Relaxed structures: Immm Sr2PdO3(001) on Fm-3m Rb2O(111)

4 cells of Sr2PdO3(001) on 3 of Rb2O(111), with [210] along [1-21]; the film is strained by +2.9% and +1.1% in the plane and −0.6% along its normal. The learned potential PET-MAD placed the film on the substrate, for up to three pairs of terminations. DFT then relaxed up to 6 Å on each side of the interface, with the rest of the substrate held and the rest of the film rigid, and the same atoms of each slab alone.

The interface (63 O, 16 Pd, 30 Rb and 32 Sr atoms), relaxed in r2SCAN+rVV10:
141
Lattice="0 8.2129 0 -7.1125 -4.1064 0 0 0 57.6" pbc="T T F"
Rb -7.107 1.365 7.113
Rb -2.366 1.365 7.113
Rb -4.736 5.471 7.113
O -2.377 -1.369 8.283
O -4.748 2.737 8.283
O -0.007 2.737 8.283
Rb -4.739 -0.002 9.23
Rb -7.11 4.105 9.23
Rb -2.368 4.105 9.23
Rb -4.742 2.737 11.195
Rb 0 2.737 11.195
Rb -2.371 6.843 11.195
O -4.742 0 12.177
O 0 0 12.177
O -2.371 4.106 12.177
Rb -4.742 -2.738 13.145
Rb -2.371 1.369 13.145
Rb 0 5.475 13.145
Rb -4.742 0 15.08
Rb 0 0 15.08
Rb -2.371 4.106 15.08
O -4.742 -2.738 16.048
O -2.371 1.369 16.048
O 0 5.475 16.048
Rb -2.371 -1.369 17.016
Rb -4.742 2.738 17.016
Rb 0 2.738 17.016
Rb -4.742 -2.738 18.952
Rb -2.371 1.369 18.952
Rb 0 5.475 18.952
O -2.371 -1.369 19.92
O -4.742 2.738 19.92
O 0 2.738 19.92
Rb -7.104 -4.083 20.942
Rb -4.759 -0.016 20.929
Rb -2.362 4.107 20.878
Rb -4.707 2.727 22.852
Rb -0.045 2.769 22.939
Rb -2.353 6.838 22.856
O -2.413 4.143 23.664
O -4.775 0.015 23.812
O -0.025 0.032 23.853
Rb -4.685 5.446 24.72
Rb -2.333 1.277 24.847
Rb -7.01 1.399 24.819
O -2.679 0.104 27.375
O -6.236 2.133 27.379
O -0.933 3.182 27.358
O -4.445 5.217 27.393
Sr -5.316 -0.397 27.542
Sr -0.007 0.568 27.527
Sr -3.594 2.707 27.645
Sr -1.844 5.724 27.63
O -6.238 -1.958 29.32
Pd -2.677 0.096 29.411
O -4.455 1.127 29.398
Pd -6.241 2.14 29.415
Pd -0.9 3.167 29.4
O -2.687 4.201 29.446
Pd -4.47 5.231 29.427
O -0.908 7.27 29.374
Sr -5.357 -0.423 31.282
Sr -0.02 0.612 31.28
Sr -3.568 2.652 31.301
Sr -1.786 5.742 31.298
O -2.677 0.093 31.459
O -6.246 2.144 31.461
O -0.885 3.159 31.455
O -4.486 5.239 31.466
O -5.351 -0.422 33.716
O -0.016 0.605 33.716
O -3.572 2.658 33.716
O -1.794 5.738 33.716
Sr -2.684 0.092 33.889
Sr -6.24 2.145 33.889
Sr -0.906 3.172 33.889
Sr -4.462 5.225 33.889
O -3.578 -1.447 35.758
Pd -5.35 -0.416 35.754
Pd -0.016 0.611 35.754
O -1.8 1.633 35.758
Pd -3.572 2.664 35.754
O -5.356 3.686 35.758
O -0.021 4.713 35.758
Pd -1.794 5.744 35.754
Sr -2.685 0.093 37.622
Sr -6.241 2.146 37.622
Sr -0.906 3.173 37.622
Sr -4.463 5.226 37.622
O -5.351 -0.42 37.794
O -0.016 0.607 37.794
O -3.572 2.66 37.794
O -1.794 5.74 37.794
O -2.683 0.092 40.066
O -6.24 2.145 40.066
O -0.905 3.171 40.066
O -4.461 5.225 40.066
Sr -5.351 -0.421 40.239
Sr -0.017 0.605 40.239
Sr -3.573 2.659 40.239
Sr -1.795 5.738 40.239
O -6.245 -1.96 42.108
Pd -2.683 0.098 42.103
O -4.467 1.119 42.108
Pd -6.239 2.151 42.103
Pd -0.905 3.177 42.103
O -2.689 4.199 42.108
Pd -4.461 5.231 42.103
O -0.91 7.279 42.108
Sr -5.352 -0.42 43.971
Sr -0.018 0.607 43.971
Sr -3.574 2.66 43.971
Sr -1.796 5.74 43.971
O -2.683 0.093 44.144
O -6.24 2.147 44.144
O -0.905 3.173 44.144
O -4.461 5.227 44.144
O -5.346 -0.422 46.402
O -0.012 0.605 46.402
O -3.568 2.658 46.402
O -1.79 5.738 46.402
Sr -2.689 0.091 46.583
Sr -6.245 2.144 46.583
Sr -0.91 3.171 46.583
Sr -4.467 5.224 46.583
Pd -5.346 -0.415 48.442
Pd -0.011 0.612 48.442
Pd -3.568 2.665 48.442
Pd -1.79 5.745 48.442
O -3.575 -1.45 48.506
O -1.796 1.63 48.506
O -5.353 3.683 48.506
O -0.018 4.71 48.506
Sr -2.683 0.093 50.309
Sr -6.239 2.146 50.309
Sr -0.905 3.173 50.309
Sr -4.461 5.226 50.309
O -5.343 -0.411 50.466
O -0.008 0.615 50.466
O -3.564 2.668 50.466
O -1.786 5.748 50.466

The strained slab of Immm Sr2PdO3(001) alone (48 O, 16 Pd and 32 Sr atoms), relaxed in r2SCAN+rVV10:
96
Lattice="0 8.2129 0 -7.1125 -4.1064 0 0 0 38.4" pbc="T T F"
O -2.685 0.096 7.655
O -6.236 2.144 7.655
O -0.904 3.171 7.655
O -4.462 5.226 7.655
Sr -5.347 -0.416 7.843
Sr -0.015 0.613 7.841
Sr -3.573 2.663 7.842
Sr -1.791 5.742 7.841
O -2.678 4.209 9.648
O -0.901 7.287 9.644
O -6.234 -1.951 9.652
Pd -2.683 0.092 9.682
O -4.456 1.128 9.657
Pd -6.24 2.145 9.682
Pd -0.906 3.171 9.682
Pd -4.462 5.224 9.682
Sr -5.349 -0.418 11.556
Sr -0.015 0.608 11.556
Sr -3.57 2.662 11.557
Sr -1.792 5.742 11.556
O -2.681 0.089 11.733
O -6.243 2.145 11.733
O -0.907 3.17 11.733
O -4.462 5.222 11.733
O -5.351 -0.423 13.987
O -0.017 0.604 13.987
O -3.573 2.657 13.987
O -1.795 5.737 13.987
Sr -2.684 0.091 14.159
Sr -6.241 2.144 14.159
Sr -0.906 3.171 14.159
Sr -4.463 5.224 14.159
O -3.578 -1.448 16.028
Pd -5.351 -0.417 16.024
Pd -0.016 0.61 16.024
O -1.8 1.631 16.028
Pd -3.573 2.663 16.024
O -5.356 3.685 16.028
O -0.022 4.711 16.028
Pd -1.795 5.743 16.024
Sr -2.685 0.092 17.892
Sr -6.242 2.145 17.892
Sr -0.907 3.172 17.892
Sr -4.463 5.225 17.892
O -5.351 -0.421 18.065
O -0.017 0.606 18.065
O -3.573 2.659 18.065
O -1.795 5.739 18.065
O -2.684 0.09 20.336
O -6.24 2.143 20.336
O -0.906 3.17 20.336
O -4.462 5.223 20.336
Sr -5.352 -0.423 20.509
Sr -0.017 0.604 20.509
Sr -3.574 2.657 20.509
Sr -1.795 5.737 20.509
O -6.245 -1.962 22.378
Pd -2.684 0.096 22.374
O -4.467 1.118 22.378
Pd -6.24 2.149 22.374
Pd -0.905 3.176 22.374
O -2.689 4.198 22.378
Pd -4.462 5.229 22.374
O -0.911 7.278 22.378
Sr -5.352 -0.421 24.242
Sr -0.018 0.605 24.242
Sr -3.574 2.658 24.242
Sr -1.796 5.738 24.242
O -2.684 0.092 24.414
O -6.24 2.145 24.414
O -0.906 3.172 24.414
O -4.462 5.225 24.414
O -5.346 -0.423 26.672
O -0.012 0.603 26.672
O -3.568 2.657 26.672
O -1.79 5.736 26.672
Sr -2.689 0.09 26.853
Sr -6.245 2.143 26.853
Sr -0.911 3.169 26.853
Sr -4.467 5.223 26.853
Pd -5.346 -0.416 28.712
Pd -0.012 0.61 28.712
Pd -3.568 2.664 28.712
Pd -1.79 5.743 28.712
O -3.575 -1.451 28.777
O -1.797 1.629 28.777
O -5.353 3.682 28.777
O -0.019 4.708 28.777
Sr -2.684 0.092 30.579
Sr -6.24 2.145 30.579
Sr -0.905 3.172 30.579
Sr -4.462 5.225 30.579
O -5.343 -0.413 30.736
O -0.009 0.614 30.736
O -3.565 2.667 30.736
O -1.787 5.747 30.736
